Relaxed surfaces of Y3O (R-3c)

Miller indices refer to the conventional cell with roughly a = 6.2 Å, c = 16.9 Å. A slab's termination, or an adsorbate's site, needn't be the most stable one. Unless it was free, the lattice is the bulk crystal's, which may come from another functional.

A (11-23) slab (16 O and 48 Y atoms, net moment 2.4 μB), relaxed in r2SCAN:
64
Lattice="10.633 0 0 -3.5443 12.9678 0 0 0 26.115" pbc="T T F"
Y 8.753 4.22 8.777
Y 6.936 10.711 8.798
Y 0.084 10.87 8.842
Y 1.808 4.414 8.859
O 7.03 2.626 8.983
Y 5.305 4.216 8.958
O 5.253 9.03 8.963
Y 3.538 10.681 8.958
Y 8.722 0.853 9.117
Y 5.459 0.753 9.244
Y 3.686 7.248 9.232
Y 6.952 7.286 9.208
Y 1.82 0.856 9.271
Y -0.014 7.318 9.289
O 7.034 12.782 9.463
O 3.549 5.004 10.384
O 1.812 11.501 10.383
Y 3.45 2.805 11.416
Y 1.687 9.287 11.42
Y 7.181 2.778 11.466
Y -1.798 9.211 11.536
Y 5.386 9.254 11.473
O 1.693 1.06 11.602
Y -0.029 2.772 11.6
O -0.011 7.519 11.646
Y 1.785 5.881 11.841
Y 7.129 12.194 11.792
Y 0.036 12.349 11.839
Y 8.921 5.786 11.901
Y 5.24 5.79 11.985
Y 3.499 12.309 12.002
O 8.868 3.562 13.04
O 7.082 10.077 13.075
Y 1.818 1.331 14.113
Y 0.076 7.849 14.13
Y 7.028 7.853 14.214
Y 5.28 1.291 14.276
Y 8.82 1.446 14.323
Y 3.532 7.758 14.274
O 5.328 6.12 14.469
Y 5.346 10.867 14.515
O 3.624 12.579 14.513
Y -0.069 4.385 14.642
Y 7.115 4.429 14.579
Y -1.864 10.861 14.649
Y 3.629 4.352 14.695
Y 1.867 10.834 14.699
O 3.504 2.139 15.732
O 1.768 8.635 15.731
O 8.916 0.857 16.652
Y 5.331 6.321 16.826
Y 3.497 12.784 16.844
Y -1.635 6.353 16.907
Y 1.63 6.391 16.883
Y -0.142 12.887 16.871
Y -3.406 12.787 16.998
O -1.714 11.013 17.132
Y 1.778 2.959 17.157
O 0.063 4.609 17.152
Y 0.012 9.423 17.157
Y 5.233 2.77 17.273
Y 9.013 2.929 17.317
Y 3.509 9.225 17.256
Y 7.196 9.419 17.338

A (11-23) slab (16 O and 48 Y atoms), relaxed in r2SCAN with the first 32 atoms held:
64
Lattice="10.633 0 0 -3.5443 12.9678 0 0 0 25.0291" pbc="T T F"
O 3.544 2.125 10.354
O 1.772 8.609 10.354
Y 1.693 6.405 11.44
Y 5.396 6.404 11.441
Y -0.079 12.889 11.44
Y 3.624 12.888 11.441
Y 8.86 6.34 11.561
Y 7.088 12.823 11.561
O 0 4.64 11.706
O -1.772 11.124 11.706
Y 1.773 2.941 11.85
Y 0.001 9.425 11.85
Y 5.237 2.876 11.97
Y 8.94 2.875 11.972
Y 3.465 9.36 11.97
Y 7.167 9.359 11.972
O 8.861 0.672 13.057
O 7.089 7.156 13.057
Y 0.08 4.951 14.145
Y 7.01 4.952 14.143
Y -1.692 11.435 14.145
Y 5.238 11.436 14.143
Y 3.543 4.886 14.265
Y 1.771 11.37 14.265
O 5.316 3.187 14.409
O 3.544 9.671 14.409
Y 7.09 1.488 14.554
Y 5.318 7.971 14.554
Y -0.08 1.423 14.674
Y 3.623 1.422 14.675
Y -1.852 7.907 14.674
Y 1.851 7.906 14.675
Y 5.286 1.257 8.94
Y 8.678 1.43 8.881
Y 1.806 1.471 8.86
Y 3.513 7.741 8.94
Y 6.906 7.914 8.881
Y 0.034 7.955 8.86
O 5.231 6.178 8.977
O 3.458 12.662 8.977
Y 6.94 4.477 9.194
Y 5.168 10.961 9.194
Y 3.655 4.309 9.264
Y 0.075 4.447 9.321
Y 1.883 10.793 9.264
Y -1.697 10.931 9.321
O 8.805 3.483 9.601
O 7.033 9.966 9.601
O 1.744 5.689 15.773
O -0.028 12.173 15.773
Y 5.318 3.392 16.777
Y 1.627 3.487 16.845
Y 3.545 9.876 16.777
Y -0.145 9.971 16.845
Y 8.975 3.454 16.86
Y 7.203 9.938 16.86
O 0.041 1.668 17.109
O -1.732 8.152 17.109
Y 1.766 0.036 17.182
Y -0.006 6.52 17.182
Y 8.957 0.028 17.323
Y 3.499 6.317 17.263
Y 7.184 6.512 17.323
Y 1.727 12.801 17.263

A (11-20) slab (16 O and 48 Y atoms), relaxed in r2SCAN:
64
Lattice="10.633 0 0 -3.5443 11.4227 0 0 0 27.5779" pbc="T T F"
Y 3.498 1.502 8.584
Y 7.042 7.214 8.584
Y 0.013 1.258 8.715
Y 7.133 1.562 8.669
Y 3.558 6.969 8.715
Y 0.044 7.273 8.669
O 5.31 0.65 9.256
O -1.778 6.362 9.256
Y 1.766 4.28 9.748
Y 5.311 9.992 9.748
Y 8.868 4.233 9.752
Y 1.78 9.944 9.752
Y 5.339 4.297 9.858
Y -1.749 10.009 9.858
O 7.049 2.774 10.619
O -0.04 8.485 10.619
O 3.566 5.677 10.679
O -3.523 11.389 10.679
Y 8.866 1.396 11.63
Y 1.778 7.107 11.63
Y 5.383 1.237 11.677
Y 1.695 1.425 11.738
Y -1.705 6.948 11.677
Y 5.239 7.136 11.738
Y 3.474 4.234 12.718
Y 7.138 4.184 12.741
Y 0.05 9.895 12.741
Y 7.019 9.945 12.718
Y 0.009 4.22 12.917
Y 3.554 9.931 12.917
O 1.804 2.818 13.775
O -1.752 5.662 13.769
O 5.348 8.529 13.775
O 1.792 11.374 13.769
Y 3.553 1.366 14.66
Y 7.098 7.077 14.66
Y 0.058 1.35 14.843
Y 3.602 7.061 14.843
Y 7.015 1.387 14.861
Y -0.073 7.099 14.861
Y 1.852 4.087 15.905
Y 8.797 4.285 15.85
Y 5.397 9.798 15.905
Y 1.709 9.996 15.85
Y 5.334 4.239 15.96
Y -1.755 9.95 15.96
O 7.115 2.817 16.909
O 0.027 8.528 16.909
O 3.514 5.624 16.962
O 7.058 11.336 16.962
Y 8.871 1.444 17.73
Y 1.782 7.155 17.73
Y 1.759 1.371 17.824
Y 5.318 1.422 17.839
Y -1.771 7.133 17.839
Y 5.303 7.082 17.824
O 1.772 3.516 18.289
O 5.316 9.227 18.289
Y 7.107 4.112 18.882
Y 3.588 4.418 18.919
Y 0.018 9.823 18.882
Y 7.132 10.129 18.919
Y -0.051 4.328 18.999
Y 3.493 10.039 18.999

A (10-10) slab (24 O and 72 Y atoms), relaxed in r2SCAN with the first 32 atoms held:
96
Lattice="6.139 0 0 0 34.2681 0 0 0 24.3202" pbc="T T F"
Y 2.001 4.284 11.194
Y 4.139 12.85 11.195
Y 2.001 21.418 11.194
Y 4.139 29.984 11.195
O 0 2.856 11.274
Y 4.001 7.138 11.273
O 0 11.423 11.274
Y 2.138 15.707 11.275
O 0 19.99 11.274
Y 4.001 24.272 11.273
O 0 28.557 11.274
Y 2.138 32.841 11.275
Y 4.137 1.427 11.354
Y 2 9.996 11.353
Y 4.137 18.561 11.354
Y 2 27.13 11.353
O 3.069 0 13.046
Y 1.07 1.427 12.968
Y 5.207 4.284 13.047
O 3.069 8.567 13.046
Y 5.071 9.996 12.966
Y 0.932 12.85 13.045
O 3.069 17.134 13.046
Y 1.07 18.561 12.968
Y 5.207 21.418 13.047
O 3.069 25.701 13.046
Y 5.071 27.13 12.966
Y 0.932 29.984 13.045
Y 1.068 7.138 13.126
Y 5.069 15.707 13.125
Y 1.068 24.272 13.126
Y 5.069 32.841 13.125
Y 4.468 1.284 7.61
Y 1.665 9.778 7.585
Y 4.468 18.418 7.61
Y 1.665 26.912 7.585
Y 1.99 4.454 7.766
Y 4.332 7.183 7.847
Y 4.136 13.006 7.758
Y 1.803 15.757 7.844
Y 1.99 21.588 7.766
Y 4.332 24.317 7.847
Y 4.136 30.14 7.758
Y 1.803 32.891 7.844
O 0.06 0.032 8.118
O 6.041 8.597 8.108
O 0.06 17.166 8.118
O 6.041 25.731 8.108
O 3.103 5.714 9.343
O 3.039 14.293 9.329
O 3.103 22.848 9.343
O 3.039 31.427 9.329
Y 1.078 1.547 9.509
Y 1.079 7.118 9.503
Y 5.069 10.125 9.515
Y 5.056 15.681 9.492
Y 1.078 18.681 9.509
Y 1.079 24.252 9.503
Y 5.069 27.259 9.515
Y 5.056 32.815 9.492
Y 5.072 4.228 9.574
Y 1.071 12.806 9.56
Y 5.072 21.362 9.574
Y 1.071 29.94 9.56
Y 4.136 7.195 14.746
Y 4.136 24.329 14.746
Y 4.139 1.298 14.805
Y 1.99 4.305 14.817
Y 1.992 9.876 14.811
Y 4.153 12.876 14.828
Y 1.998 15.751 14.761
Y 4.139 18.432 14.805
Y 1.99 21.439 14.817
Y 1.992 27.01 14.811
Y 4.153 30.01 14.828
Y 1.998 32.885 14.761
O 6.106 5.709 14.977
O 0.03 14.264 14.991
O 6.106 22.843 14.977
O 0.03 31.398 14.991
O 3.167 2.826 16.212
O 3.009 11.39 16.203
O 3.167 19.96 16.212
O 3.009 28.524 16.203
Y 4.877 4.24 16.473
Y 1.266 12.8 16.477
Y 4.877 21.374 16.473
Y 1.266 29.934 16.477
Y 1.079 6.969 16.555
Y 5.073 15.551 16.563
Y 1.079 24.103 16.555
Y 5.073 32.685 16.563
Y 1.405 1.645 16.735
Y 4.741 10.139 16.711
Y 1.405 18.779 16.735
Y 4.741 27.273 16.711

A (0001) slab (4 O and 12 Y atoms, net moment 0.1 μB), relaxed in r2SCAN with the first 8 atoms held:
16
Lattice="6.139 0 0 -3.0695 5.3165 0 0 0 25.2956" pbc="T T F"
Y -1.068 1.852 10.507
Y 2 3.466 10.507
Y -0.932 5.315 10.507
O 0 3.544 11.934
Y 0.932 1.773 13.361
Y -2 3.623 13.361
Y 1.068 5.237 13.361
O 0 0 14.79
Y 4.055 0.064 7.655
Y 1.097 1.772 7.655
Y 4.056 3.48 7.655
O 3.069 1.772 9.125
Y 2 0.124 16.243
Y 5.031 1.671 16.243
Y 2.177 3.522 16.243
O 3.069 1.772 17.112
